Relaxed structures: amorphous SiO2/HfO2 with an oxide layer of 75% Mo and 25% Al

Each slab has the added oxide between SiO2 below and HfO2 above. Learned potentials melted, quenched and relaxed it. DFT then relaxed only its middle, for up to 12 steps.

A slab (Al2Hf24Mo6O117Si24), relaxed in r2SCAN:
173
Lattice="10.5 0 0 0 10.5 0 0 0 30" pbc="T T F"
O 3.696 0.195 5.117
O 1.957 2.213 5.155
O 0.95 10.071 5.204
O 6.264 9.827 5.318
O 7.103 7.134 5.491
O 8.821 9.131 5.5
Si 2.177 0.62 5.577
O 6.562 4.452 5.585
O 9.173 5.46 5.581
O 1.336 4.87 5.671
O 0.394 7.495 5.832
O 3.919 3.954 5.93
Si 7.304 8.705 5.946
Si 5.102 0.3 5.974
Si 2.313 3.588 6.021
Si 7.601 5.665 6.028
Si 10.387 9.056 5.988
O 5.554 1.892 6.094
Si 0.138 5.901 6.182
Si 5.445 3.518 6.388
O 2.238 0.575 7.186
O 10.259 9.547 7.531
O 4.855 10.169 7.458
O 2.057 3.175 7.569
O 6.982 8.707 7.559
O 7.612 5.646 7.65
O 0.058 5.784 7.797
O 5.776 3.847 7.978
Si 1.889 1.726 8.253
Si 5.565 8.991 8.324
O 2.75 5.502 8.384
O 4.657 7.613 8.363
O 0.335 1.472 8.65
Si 6.919 4.729 8.782
Si 1.262 6.143 8.798
O 1.985 7.633 8.938
Si 10.296 10.442 8.86
Si 3.437 6.861 9.021
O 8.819 0.197 9.57
O 2.725 1.56 9.647
O 8.066 3.916 9.607
O 6.278 5.68 9.941
O 5.825 9.246 9.872
O 0.604 9.56 9.908
O 0.676 5.777 10.22
O 3.904 6.473 10.507
O 4.721 0.701 11.068
Si 3.131 0.999 11.124
Si 8.649 3.598 11.094
Si 5.194 5.748 11.133
Si 8.561 0.538 11.152
O 10.244 3.697 11.307
Si 5.713 9.951 11.32
O 8.22 2.093 11.429
Si 0.896 4.829 11.497
Si 0.703 9.71 11.507
O 2.361 4.236 11.582
O 4.945 4.206 11.606
O 2.21 10.283 11.664
O 7.239 10.287 11.727
O 9.934 0.149 11.946
O 8.025 4.651 12.229
O 0.54 8.329 12.286
O 2.959 1.993 12.391
O 5.455 6.555 12.528
O 5.007 9.061 12.463
O 2.903 7.38 12.714
O 0.649 5.786 12.78
Mo 3.725 3.6 12.87
Si 4.428 7.703 13.123
Si 1.354 7.219 13.154
O 5.034 2.853 13.917
O 3.182 4.759 14.034
Mo 8.384 4.972 14.046
O 9.575 3.886 14.463
O 8.906 6.623 14.524
O 1.17 7.435 14.713
O 4.403 7.782 14.745
O 2.28 2.528 14.9
O 6.94 4.495 14.983
Al 5.732 3.282 15.488
Al 10.168 7.462 15.555
O 9.998 9.201 15.799
O 6.792 10.045 15.9
O 3.934 10.347 15.973
Mo 2.573 3.697 16.08
O 4.366 4.016 16.323
O 1.212 4.967 16.253
Mo 3.881 8.703 16.319
O 1.173 0.755 16.431
O 6.391 2.102 16.598
O 8.984 1.293 16.791
Mo 10.291 10.496 16.998
O 10.003 6.684 17.089
Mo 7.19 0.528 17.185
O 2.383 8.434 17.281
O 5.193 8.34 17.428
Si 0.094 5.232 17.455
O 2.183 2.918 17.587
O 9.415 4.143 17.588
O 8.526 9.675 17.897
O 6.359 10.443 18.716
O 0.386 10.072 18.767
O 0.866 5.105 18.913
O 7.285 2.196 19.265
O 3.835 4.655 19.319
O 7.115 4.729 19.273
O 3.733 9.91 19.293
O 0.228 2.409 19.448
Hf 8.872 3.477 19.387
O 3.744 7.401 19.41
O 0.305 7.603 19.446
O 7.265 7.654 19.4
O 3.84 2.179 19.478
Hf 9.072 8.598 19.478
Hf 2.1 8.677 19.472
Hf 5.39 8.666 19.546
Hf 2.137 3.431 19.635
Hf 5.497 3.533 19.738
O 9.164 4.951 20.727
O 8.938 10.19 20.68
Hf 3.729 0.729 20.826
Hf 0.214 0.929 20.803
Hf 7.194 0.861 20.829
Hf 0.37 6.106 20.831
Hf 7.272 6.111 20.8
Hf 3.765 6.02 20.867
O 1.846 10.155 20.903
O 2 4.86 21.131
O 5.567 10.111 21.062
O 5.529 4.89 21.207
O 2.005 2.135 21.285
O 5.594 2.186 21.304
O 8.943 2.163 21.29
O 2.054 7.437 21.272
O 5.518 7.396 21.254
O 9.013 7.405 21.289
O 0.263 1.017 22.949
O 3.76 1.018 22.947
O 7.264 1.018 22.948
O 0.265 6.267 22.946
O 3.767 6.268 22.948
O 7.269 6.268 22.944
O 0.268 3.545 23.146
O 3.768 3.545 23.148
O 7.27 3.546 23.145
O 0.267 8.795 23.142
O 3.767 8.796 23.142
O 7.266 8.795 23.139
Hf 2.017 2.433 23.433
Hf 5.52 2.435 23.432
Hf 9.018 2.433 23.434
Hf 2.017 7.684 23.429
Hf 5.516 7.684 23.427
Hf 9.017 7.683 23.427
Hf 0.267 5.019 24.534
Hf 3.768 5.019 24.534
Hf 7.27 5.023 24.532
Hf 0.265 10.27 24.532
Hf 3.766 10.271 24.532
Hf 7.266 10.268 24.531
O 2.014 1.065 24.906
O 5.514 1.066 24.904
O 9.015 1.066 24.909
O 2.018 6.315 24.902
O 5.52 6.316 24.901
O 9.017 6.319 24.905
O 2.017 3.873 24.962
O 5.521 3.875 24.958
O 9.018 3.876 24.959
O 2.016 9.124 24.954
O 5.517 9.124 24.955
O 9.014 9.125 24.951

A slab (Al2Hf24Mo6O117Si24), relaxed in r2SCAN:
173
Lattice="10.5 0 0 0 10.5 0 0 0 30" pbc="T T F"
O 8.274 3.358 5.104
O 6.327 1.685 5.185
O 5.627 4.313 5.419
O 10.084 5.055 5.513
O 4.597 10.316 5.545
O 1.891 0.118 5.644
Si 6.782 3.162 5.676
O 0.167 2.249 5.818
O 9.786 10.264 5.945
Si 9.652 3.538 5.96
O 1.067 7.062 5.966
O 9.02 7.674 5.985
O 7.184 9.766 6.047
Si 5.993 0.391 6.113
O 3.271 8.268 6.185
Si 0.534 0.724 6.347
O 3.303 5.57 6.26
Si 10.114 6.482 6.323
Si 3.222 9.884 6.265
Si 8.67 9.215 6.476
Si 4.653 4.762 6.685
Si 2.508 6.942 6.677
O 6.888 3.154 7.304
O 4.352 3.371 7.521
O 9.363 3.619 7.543
O 5.704 0.952 7.637
O 5.41 5.811 7.651
O 3.261 10.345 7.817
O 9.987 6.098 7.915
O 0.81 0.624 7.977
Si 5.638 2.513 8.11
O 8.748 9.251 8.097
O 2.224 7.022 8.27
Si 9.175 4.836 8.582
O 6.569 7.898 8.595
O 7.698 5.417 8.846
Si 2.168 0.381 8.867
Si 6.348 6.304 8.851
O 2.145 4.585 9.012
O 2.928 1.856 9.165
Si 7.631 8.948 9.246
Si 1.995 6.114 9.581
O 5.843 2.687 9.672
O 6.724 10.17 9.833
Si 2.606 3.277 9.874
O 9.845 4.182 9.886
O 5.662 5.95 10.283
O 1.865 10.14 10.256
O 0.659 6.395 10.478
O 8.322 8.303 10.595
O 3.18 6.434 10.654
O 1.394 2.861 10.807
O 3.818 3.914 10.84
O 8.171 2.643 10.878
Si 6.589 2.612 11.097
Si 4.363 5.444 11.132
O 4.265 10.059 11.077
Si 5.836 10.315 11.202
Si 9.419 3.562 11.331
Si 2.748 10.238 11.643
O 6.104 1.268 11.834
Si 0.307 5.853 11.983
O 6.31 3.849 12.065
O 9.325 5.09 12.094
Si 7.73 8.312 12.104
O 6.416 9.213 12.237
O 2.52 1.069 12.497
O 10.106 2.67 12.492
O 2.341 8.948 12.54
O 1.407 4.862 12.569
O 4.724 5.683 12.728
O 7.411 6.882 12.701
Hf 1.545 2.832 12.75
O 0.406 7.187 12.96
O 8.838 8.963 13.162
Hf 6.77 5.2 13.366
Si 1.763 7.916 13.597
O 3.13 3.99 14.22
O 2.843 6.981 14.274
O 7.885 3.797 14.432
Al 3.954 5.634 14.399
Mo 9.564 8.273 14.692
O 0.854 8.675 14.811
O 1.001 2.668 14.907
O 9.171 6.662 14.986
O 5.692 5.524 15.08
O 3.294 10.23 15.061
Mo 2.149 3.672 15.755
O 6.275 1.921 15.892
Mo 7.626 2.943 15.98
O 8.699 9.125 15.998
O 5.627 9.067 16.215
O 3.619 5.338 16.311
O 9.048 1.954 16.537
Mo 3.879 9.544 16.476
O 1.198 4.88 16.667
O 3.092 2.598 16.765
O 2.767 8.236 16.96
O 7.235 4.188 17.183
Hf 5.516 5.417 17.253
O 0.509 0.463 17.353
Hf 7.226 8.836 17.471
O 6.774 6.982 17.709
O 3.907 0.292 17.765
Hf 2.467 6.258 17.764
Mo 9.75 1.189 18.206
O 8.29 0.133 18.393
O 4.353 6.716 18.387
O 0.635 7.074 18.384
O 4.811 3.865 18.462
Hf 3.685 2.074 18.675
O 8.781 8.274 18.948
O 9.517 2.872 18.953
O 5.987 9.322 19.019
O 1.74 2.107 19.104
O 2.361 5.152 19.348
O 8.669 5.717 19.448
Mo 9.97 6.998 19.675
O 5.405 1.784 19.751
Hf 5.558 7.433 19.906
O 10.286 0.409 20.062
O 6.037 5.571 20.139
O 3.352 0.562 20.478
Hf 5.469 3.764 20.455
Hf 9.14 4.094 20.485
Hf 8.576 9.714 20.538
Hf 5.337 10.42 20.639
O 0.249 5.571 20.744
Hf 1.54 1.172 20.763
Al 1.823 4.43 20.818
O 7.22 0.454 21.035
O 3.453 3.347 21.008
O 7.366 3.316 21.037
O 10.353 8.253 20.972
O 4.215 8.409 20.953
O 0.493 3.087 21.106
O 7.193 8.236 21.077
O 1.954 4.434 22.677
O 5.455 4.439 22.678
O 8.947 4.439 22.679
O 1.954 9.683 22.672
O 5.455 9.687 22.674
O 8.945 9.688 22.673
O 1.957 1.908 22.868
O 5.459 1.91 22.873
O 8.957 1.912 22.871
O 1.956 7.157 22.87
O 5.457 7.16 22.874
O 8.955 7.16 22.871
Hf 0.207 3.023 23.159
Hf 3.707 3.024 23.159
Hf 7.207 3.028 23.162
Hf 0.207 8.272 23.155
Hf 3.708 8.273 23.156
Hf 7.206 8.277 23.159
Hf 1.957 0.436 24.255
Hf 5.458 0.437 24.259
Hf 8.956 0.438 24.257
Hf 1.957 5.687 24.259
Hf 5.458 5.688 24.263
Hf 8.955 5.689 24.262
O 0.205 4.393 24.63
O 3.707 4.393 24.632
O 7.204 4.395 24.641
O 0.204 9.642 24.625
O 3.706 9.642 24.627
O 7.205 9.644 24.635
O 0.208 1.583 24.684
O 3.706 1.583 24.685
O 7.208 1.585 24.685
O 0.207 6.835 24.685
O 3.706 6.835 24.687
O 7.208 6.836 24.688

A slab (Al2Hf24Mo6O117Si24), relaxed in r2SCAN:
173
Lattice="10.5 0 0 0 10.5 0 0 0 31" pbc="T T F"
O 10.432 10.447 5.422
O 2.629 0.649 5.523
O 0.204 5.222 5.52
O 7.85 9.579 5.545
O 2.8 4.302 5.639
O 0.784 2.546 5.7
O 8.093 5.905 5.711
O 5.471 4.987 5.751
O 6.049 7.687 5.904
O 9.876 7.841 5.873
O 5.212 10.276 5.919
Si 1.084 0.961 6.003
Si 1.238 4.073 6.101
Si 9.383 9.387 6.115
O 4.524 2.376 6.235
Si 6.55 6.152 6.218
Si 9.622 6.257 6.22
Si 4.257 4.004 6.335
Si 6.425 9.243 6.303
Si 4.026 0.804 6.391
O 1.032 0.646 7.591
O 1.184 4.244 7.713
O 9.28 9.691 7.72
O 6.723 6.075 7.812
O 9.85 6.064 7.839
O 3.598 0.367 7.924
O 4.113 4.438 7.892
O 6.734 9.429 7.905
O 7.87 3.945 8.605
Si 2.177 0.593 8.713
Si 0.467 5.274 8.733
Si 8.024 10.09 8.668
O 7.815 1.216 8.759
O 5.628 2.714 9.038
Si 7.197 5.349 9.114
Si 7.24 2.614 9.309
Si 4.719 4.019 9.341
O 1.554 6.287 9.431
O 2.308 1.924 9.581
O 1.808 9.922 9.775
O 5.795 5.081 9.912
O 10.431 4.354 9.964
O 8.078 6.268 10.105
O 7.87 9.487 10.138
O 3.678 3.777 10.553
O 7.584 2.897 10.866
Si 2.802 2.483 11.011
Si 1.872 6.649 10.997
Si 1.092 9.594 11.192
O 3.458 6.853 11.311
O 10.041 10.007 11.26
O 6.059 7.383 11.431
O 1.142 8.011 11.402
Si 0.411 4.153 11.516
Si 7.523 6.707 11.579
Si 8.563 9.474 11.592
O 1.461 2.945 11.774
O 3.666 1.442 11.906
O 1.203 5.507 11.929
Si 4.627 7.676 12.079
O 8.471 7.928 12.12
O 4.293 9.269 12.073
Si 7.981 3.721 12.213
O 9.589 3.805 12.359
O 7.463 5.275 12.389
O 1.74 10.372 12.434
O 7.923 0.096 12.576
Si 4.092 0.181 12.859
O 7.319 2.711 13.297
O 5.533 0.682 13.395
Si 7.061 1.115 13.487
O 4.794 7.173 13.637
Al 1.533 0.019 14.143
O 3.575 4.732 14.135
O 3.333 10.359 14.343
O 2.219 7.13 14.784
O 7.467 8.461 14.768
O 1.365 1.58 14.872
Mo 3.735 6.239 14.855
O 0.612 9.23 14.852
O 7.473 0.939 15.063
O 9.603 2.811 15.073
O 1.19 4.512 15.176
O 9.991 6.724 15.294
Mo 1.207 3.034 15.976
Mo 0.593 7.771 15.975
O 4.843 8.615 15.991
Mo 8.678 1.824 16.133
Al 3.74 9.994 16.083
Mo 6.653 8.432 16.24
O 5.505 3.339 16.6
O 4.189 5.968 16.582
O 9.641 0.5 16.79
O 4.482 0.919 16.751
O 2.755 2.996 16.958
O 2.368 9.701 17.092
O 7.145 7.003 17.183
O 7.075 9.868 17.215
O 1.606 6.785 17.252
O 7.874 2.773 17.365
O 0.139 3.061 17.417
O 10.123 8.401 17.417
Mo 4.587 2.474 17.695
Hf 3.378 5.848 18.509
Hf 9.673 10.07 18.674
O 4.27 4.037 18.854
O 0.652 0.933 19.041
O 1.715 4.98 19.015
O 5.744 1.769 19.05
Hf 0.718 7.118 19.139
Hf 2.331 10.131 19.058
O 9.441 6.19 19.217
O 3.047 1.617 19.281
Hf 1.311 2.885 19.341
O 6.854 4.795 19.283
Hf 7.497 6.734 19.286
O 2.803 7.773 19.319
O 4.474 9.952 19.284
Hf 6.586 10.021 19.274
O 8.223 0.851 19.384
O 8.258 8.776 19.417
Hf 7.789 2.872 19.508
O 5.923 8.003 19.521
O 0.621 9.054 19.698
O 9.59 3.558 20.016
O 4.346 6.15 20.357
Hf 4.307 8.232 20.686
Hf 5.292 4.323 20.79
Hf 4.349 1.071 21.014
Hf 9.602 5.242 21.102
O 0.763 6.422 21.057
O 2.963 9.987 21.148
O 1.379 2.96 21.204
O 6.832 3.016 21.183
O 6.104 10.232 21.201
O 7.849 6.336 21.339
O 4.06 2.948 21.379
O 5.336 8.13 22.536
O 5.407 5.047 22.694
O 0.156 4.754 22.773
O 0.271 1.039 22.891
O 5.515 1.263 22.917
O 2.781 4.766 22.919
O 0.27 8.222 22.913
O 2.704 8.228 22.86
O 2.721 1.11 23.005
Hf 1.881 2.974 23.147
O 7.976 4.467 23.209
Hf 1.674 6.429 23.166
Hf 1.592 9.925 23.23
Hf 6.707 9.923 23.153
Hf 6.917 6.293 23.336
O 7.952 8.319 23.38
O 8.026 0.835 23.805
Hf 6.828 2.772 24.295
Hf 4.191 8.201 24.274
Hf 9.555 4.652 24.393
Hf 4.31 4.902 24.428
Hf 9.613 7.994 24.431
Hf 4.243 1.015 24.527
Hf 9.788 1.315 24.526
O 3.467 2.979 24.597
O 0.551 2.978 24.673
O 0.36 6.405 24.735
O 5.539 6.731 24.71
O 5.486 9.738 24.723
O 3.047 6.519 24.764
O 2.936 9.862 24.836
O 8.421 6.345 24.854
O 10.459 9.889 24.879
O 8.638 2.925 25.235
O 5.999 4.258 25.215
O 5.768 1.705 25.535

A slab (Al2Hf24Mo6O117Si24), relaxed in r2SCAN:
173
Lattice="10.5 0 0 0 10.5 0 0 0 30" pbc="T T F"
O 8.019 7.15 5.054
O 6.321 9.27 5.16
O 5.318 6.712 5.306
O 4.869 4.063 5.447
O 8.17 0.663 5.509
Si 6.573 7.713 5.632
O 5.598 1.404 5.681
O 0.346 6.641 5.701
Si 6.651 0.181 5.946
O 3.066 2.214 5.859
Si 4.449 5.534 6.047
O 2.818 5.676 5.953
O 0.367 1.914 6.098
Si 9.285 6.987 6.093
Si 4.62 2.615 6.179
O 8.524 3.012 6.279
Si 9.27 1.555 6.375
O 1.88 10.378 6.425
Si 1.857 1.486 6.656
Si 1.638 6.504 6.703
O 9.398 8.479 6.745
O 8.886 5.684 6.975
O 2.342 7.92 7.023
O 6.735 7.722 7.252
Si 8.494 4.187 7.391
O 6.513 10.289 7.544
O 4.791 5.529 7.642
O 9.37 0.597 7.698
Si 1.972 9.331 7.658
O 4.869 2.918 7.781
Si 9.541 9.507 8.001
O 7.057 4.287 8.091
O 2.27 1.735 8.244
O 1.124 5.967 8.17
O 9.59 3.572 8.419
Si 5.484 4.293 8.436
Si 6.81 8.898 8.362
O 0.569 9.319 8.494
O 3.149 9.835 8.65
O 8.324 9.06 8.984
Si 3.03 0.791 9.354
O 5.835 8.408 9.546
Si 1.145 6.126 9.783
O 4.514 1.108 9.962
O 5.04 4.327 9.977
Si 9.691 3.88 10.056
O 2.545 5.359 10.066
O 10.261 5.408 10.249
O 2.006 0.617 10.574
O 1.303 7.535 10.58
O 8.219 3.623 10.708
Si 3.62 4.418 10.733
O 0.265 2.999 10.887
O 2.895 3.052 11.124
Si 5.331 8.48 11.083
O 3.726 8.376 11.151
Si 5.143 0.896 11.47
O 5.869 9.932 11.59
O 6.188 2.115 11.76
Si 2.258 8.081 11.817
Si 1.462 3.057 11.986
Si 7.338 3.265 12.043
O 5.884 7.189 11.956
O 4.062 5.14 12.141
Si 2.287 0.469 12.161
O 3.864 0.765 12.478
O 6.606 4.666 12.491
O 1.774 9.482 12.504
Si 5.505 5.797 12.697
O 1.428 1.67 12.843
O 1.575 4.344 12.932
O 2.314 7.04 13.004
O 8.318 2.833 13.217
Al 2.807 5.502 13.527
O 4.831 5.955 14.172
O 6.377 0.028 14.565
Al 8.81 2.552 14.822
O 8.901 0.806 15.104
O 7.512 6.107 15.13
O 10.289 3.455 15.297
O 2.273 5.29 15.257
O 10.016 6.338 15.357
O 4.076 8.071 15.612
Mo 7.563 10.25 15.713
Mo 0.584 4.989 15.783
O 4.936 1.993 16.01
O 7.604 3.095 16
O 6.828 8.346 16.046
Hf 5.431 6.615 16.056
O 9.134 8.899 16.098
Mo 8.332 7.118 16.319
O 5.293 4.617 16.603
Mo 5.996 2.998 16.831
O 1.497 8.58 16.866
O 7.122 0.602 17.188
Mo 3.292 8.64 17.165
O 3.781 10.235 17.197
O 0.578 5.099 17.503
O 7.139 6.424 17.576
O 0.115 0.651 17.668
O 4.341 6.918 17.723
O 9.54 7.105 17.79
Hf 10.314 9.142 17.818
O 6.146 2.567 18.62
O 1.57 2.999 18.736
O 3.121 8.43 19.089
O 8.744 9.758 19.071
Mo 0.627 1.597 19.171
O 8.939 4.722 19.293
Hf 7.277 0.847 19.386
O 9.198 1.933 19.401
O 5.645 10.328 19.369
O 5.455 4.991 19.463
Hf 0.031 6.079 19.469
O 1.809 0.368 19.621
O 2.065 5.608 19.626
O 0.474 8.18 19.63
Hf 7.248 5.986 19.659
Hf 3.953 6.488 19.783
O 5.956 7.456 20.08
O 8.828 7.061 20.456
O 3.697 2.629 20.602
Hf 5.429 3.496 20.831
Hf 2.139 3.826 20.818
Hf 2.155 9.179 20.837
O 7.17 2.298 20.918
Hf 8.996 3.419 20.88
Hf 9.129 8.964 20.892
Hf 5.343 9.171 20.902
O 0.469 2.45 20.964
O 0.161 4.987 21.259
O 3.659 7.761 21.299
O 7.346 10.01 21.292
O 7.295 4.84 21.353
O 3.822 5.011 21.401
O 0.258 9.987 21.426
O 3.718 10.31 21.405
O 2.014 3.756 23.011
O 5.51 3.757 23.013
O 9.019 3.76 23.013
O 2.01 9.007 23.006
O 5.52 9.008 23.007
O 9.014 9.009 23.006
O 2.018 1.035 23.194
O 5.513 1.036 23.199
O 9.016 1.035 23.199
O 2.015 6.282 23.204
O 5.515 6.284 23.201
O 9.013 6.284 23.202
Hf 0.264 5.165 23.496
Hf 3.764 5.165 23.496
Hf 7.263 5.168 23.493
Hf 0.266 10.416 23.486
Hf 3.764 10.418 23.485
Hf 7.264 10.418 23.487
Hf 2.017 2.5 24.592
Hf 5.514 2.501 24.594
Hf 9.018 2.501 24.592
Hf 2.014 7.751 24.59
Hf 5.515 7.752 24.59
Hf 9.014 7.755 24.591
O 3.764 1.348 25.019
O 0.268 1.351 25.012
O 7.264 1.354 25.015
O 0.269 3.793 24.97
O 3.76 3.791 24.97
O 7.265 3.794 24.964
O 0.263 6.604 25.019
O 3.767 6.601 25.022
O 7.263 6.604 25.019
O 0.264 9.045 24.961
O 3.762 9.042 24.953
O 7.266 9.047 24.962

A slab (Al2Hf24Mo6O117Si24), relaxed in r2SCAN:
173
Lattice="10.5 0 0 0 10.5 0 0 0 30" pbc="T T F"
O 5.676 0.878 5.056
O 5.989 3.707 5.188
O 4.788 8.552 5.272
O 7.83 5.786 5.464
O 5.156 6.067 5.819
Si 5.959 2.256 5.938
O -0.001 6.681 5.911
Si 5.198 10.013 5.875
Si 6.423 5.077 5.964
O 2.629 6.923 5.95
Si 4.192 7.309 6.178
O 2.158 2.069 6.332
O 1.403 4.589 6.328
Si 8.938 6.659 6.318
O 8.448 8.192 6.311
O 8.978 0.225 6.546
O 3.774 10.405 6.544
O 7.445 2.252 6.561
Si 1.363 6.176 6.651
O 10.113 2.678 6.854
O 6.44 9.789 6.896
O 4.737 2.256 7.038
Si 1.163 3.161 7.014
Si 3.377 1.341 7.128
Si 8.029 9.513 7.104
Si 8.837 1.728 7.159
O 6.666 4.734 7.558
O 8.926 6.031 7.829
O 4.245 7.67 7.776
O 1.363 6.406 8.279
O 6.693 7.176 8.399
Si 7.486 5.762 8.512
O 2.813 1.052 8.626
O 1.645 3.34 8.57
O 8.263 9.516 8.714
O 8.643 1.626 8.766
Si 5.213 7.354 9.016
O 4.096 6.16 9.532
Si 2.48 6.634 9.485
Si 2.277 2.262 9.604
Si 8.463 0.288 9.71
O 2.36 8.19 9.793
O 7.606 5.42 10.072
O 5.362 8.269 10.317
O 3.506 2.872 10.462
O 7.143 0.257 10.618
O 1.053 1.995 10.626
O 1.814 5.737 10.698
O 9.697 0.241 10.777
O 9.841 4.826 11.231
Al 2.251 8.775 11.392
Si 8.423 5.584 11.463
O 2.856 10.395 11.648
Si 0.043 1.307 11.665
O 5.494 1.702 11.802
Si 0.789 5.26 11.784
Si 4.272 2.74 11.879
O 8.82 7.107 11.943
Si 4.986 8.078 11.906
Si 6.32 0.343 11.983
O 0.614 8.608 11.969
O 4.853 4.192 12.306
O 3.457 7.875 12.291
O 5.572 9.505 12.444
O 9.449 2.268 12.456
O 5.774 6.76 12.466
O 7.469 4.859 12.562
O 1.456 4.103 12.72
Si 10.116 7.698 12.774
Si 5.923 5.228 12.929
Si 2.513 0.677 12.986
O 0.891 0.831 12.971
O 3.288 2.099 13.001
O 0.498 6.297 13.072
O 7.317 0.564 13.272
Mo 8.527 1.709 14.011
O 9.635 8.461 14.141
O 2.884 10.407 14.408
Mo 1.264 4.571 14.523
O 5.712 5.082 14.564
O 7.715 2.944 14.816
O 4.915 8.424 14.874
O 10.164 4.516 15.044
O 2.137 3.082 15.106
O 9.364 0.767 15.17
O 2.337 5.796 15.221
Mo 3.636 9.211 15.616
O 7.317 6.999 15.814
Mo 9.653 8.711 16.017
Mo 6.174 5.827 16.188
O 2.506 8.001 16.169
O 4.227 1.797 16.386
O 10.104 7.173 16.503
Mo 2.813 2.606 16.793
O 0.402 9.682 16.811
O 8.194 9.262 16.938
O 1.651 1.296 17.008
O 4.769 6.649 16.973
O 3.974 4.259 17.217
O 4.278 9.806 17.217
O 1.456 4.501 17.322
Hf 2.784 6.084 17.287
O 6.94 4.792 17.404
Al 0.694 0.313 18.239
O 2.695 7.673 18.801
O 2.744 2.63 18.861
O 9.34 4.312 18.882
O 9.039 7.518 18.936
O 0.088 1.927 18.974
Hf 8.043 9.201 18.987
O 6.067 2.75 19.106
O 6.008 8.501 19.128
Hf 3.949 9.295 19.121
Hf 4.362 3.937 19.214
Hf 0.758 3.959 19.152
O 9.809 10.163 19.247
O 2.206 10.427 19.198
Hf 7.52 4.296 19.424
O 2.862 5.275 19.41
O 5.603 5.458 19.664
O 7.586 0.411 20.166
O 4.45 0.384 20.33
O 0.615 5.714 20.266
Hf 9.598 1.226 20.604
Hf 2.449 1.442 20.648
Hf 2.301 6.843 20.63
Hf 6.148 7.144 20.61
Hf 6.072 1.548 20.717
O 7.797 5.806 20.739
Hf 9.549 6.864 20.666
O 4.272 2.913 21.026
O 7.863 2.879 20.97
O 1.103 3.155 20.993
O 4.207 7.94 20.952
O 0.783 8.08 21.046
O 7.837 8.338 21.026
O 0.795 0.692 21.337
O 2.564 4.781 22.614
O 6.061 4.784 22.614
O 9.555 4.785 22.615
O 2.562 10.031 22.615
O 6.062 10.035 22.616
O 9.555 10.036 22.616
O 2.567 2.255 22.806
O 6.067 2.258 22.812
O 9.567 2.26 22.812
O 2.568 7.506 22.807
O 6.068 7.508 22.812
O 9.566 7.51 22.812
Hf 0.817 3.372 23.098
Hf 4.317 3.373 23.099
Hf 7.815 3.375 23.101
Hf 0.817 8.622 23.099
Hf 4.318 8.622 23.1
Hf 7.816 8.625 23.103
Hf 2.567 0.786 24.198
Hf 6.067 0.787 24.201
Hf 9.566 0.789 24.201
Hf 2.567 6.035 24.197
Hf 6.067 6.035 24.2
Hf 9.566 6.038 24.2
O 0.819 1.934 24.625
O 4.315 1.934 24.626
O 7.818 1.937 24.627
O 0.814 4.743 24.567
O 4.317 4.742 24.57
O 7.812 4.745 24.573
O 0.819 7.183 24.624
O 4.316 7.184 24.626
O 7.818 7.187 24.628
O 0.814 9.993 24.568
O 4.317 9.992 24.571
O 7.812 9.996 24.576
